Relaxed point defects in Nb3Zr16N19 (R-3)

Each is one defect in a periodic cell, named by the atoms that it adds and removes. Nearby atoms may have rearranged, and its site needn't be the most stable one. Unless it was free, the lattice is the bulk crystal's, which may come from another functional.

One N vacancy (N37Nb6Zr32), relaxed in r2SCAN:
75
Lattice="7.0255 4.0562 5.2679 -7.0255 4.0562 5.2679 0 -8.1123 5.2679" pbc="T T T"
N 1.098 -1.497 2.629
N -1.845 -0.202 2.629
N 0.748 1.699 2.629
Zr 0.375 -3.21 3.94
Zr 0 0 3.865
Zr -2.967 1.281 3.94
Zr 2.593 1.929 3.94
N -0.736 -1.704 5.247
N 1.844 0.214 5.247
N -1.107 1.49 5.247
N -0.367 -4.919 5.254
N 2.215 -3.006 5.271
N -3.711 -0.415 5.271
N 4.444 2.142 5.254
N -4.077 2.778 5.254
N 1.496 3.421 5.271
Nb -1.034 -6.695 6.514
Zr 1.43 -4.776 6.549
Zr -4.852 1.15 6.549
Nb 6.315 2.452 6.514
Zr 3.421 3.627 6.549
Nb -5.281 4.243 6.514
Zr -1.481 -3.422 6.601
Zr 4.055 -2.791 6.594
Zr -4.444 -2.116 6.594
Zr 1.108 -1.499 6.585
Zr -1.852 -0.21 6.585
Zr 3.704 0.429 6.601
Zr 0.745 1.709 6.585
Zr -2.223 2.993 6.601
Zr 0.389 4.907 6.594
N -2.213 -5.152 7.888
N 3.355 -4.493 7.916
N 0.387 -3.228 7.891
N -2.602 -1.949 7.913
N 2.989 -1.279 7.913
N -5.569 -0.659 7.916
N 0 0 7.902
N 5.569 0.659 7.888
N -2.989 1.279 7.891
N 2.602 1.949 7.891
N -0.387 3.228 7.913
N -3.355 4.493 7.888
N 2.213 5.152 7.916
Zr -0.389 -4.907 9.209
Zr 2.223 -2.993 9.202
Zr -0.745 -1.709 9.219
Zr -3.704 -0.429 9.202
Zr 1.852 0.21 9.219
Zr -1.108 1.499 9.219
Zr 4.444 2.116 9.209
Zr -4.055 2.791 9.209
Zr 1.481 3.422 9.202
Nb 5.281 -4.243 9.29
Zr -3.421 -3.627 9.255
Nb -6.315 -2.452 9.29
Zr 4.852 -1.15 9.255
Zr -1.43 4.776 9.255
Nb 1.034 6.695 9.29
N -1.496 -3.421 10.533
N 4.077 -2.778 10.55
N -4.444 -2.142 10.55
N 3.711 0.415 10.533
N -2.215 3.006 10.533
N 0.367 4.919 10.55
N 1.107 -1.49 10.557
N -1.844 -0.214 10.557
N 0.736 1.704 10.557
Zr -2.593 -1.929 11.863
Zr 2.967 -1.281 11.863
Zr 0 0 11.939
Zr -0.375 3.21 11.863
N -0.748 -1.699 13.174
N 1.845 0.202 13.174
N -1.098 1.497 13.174
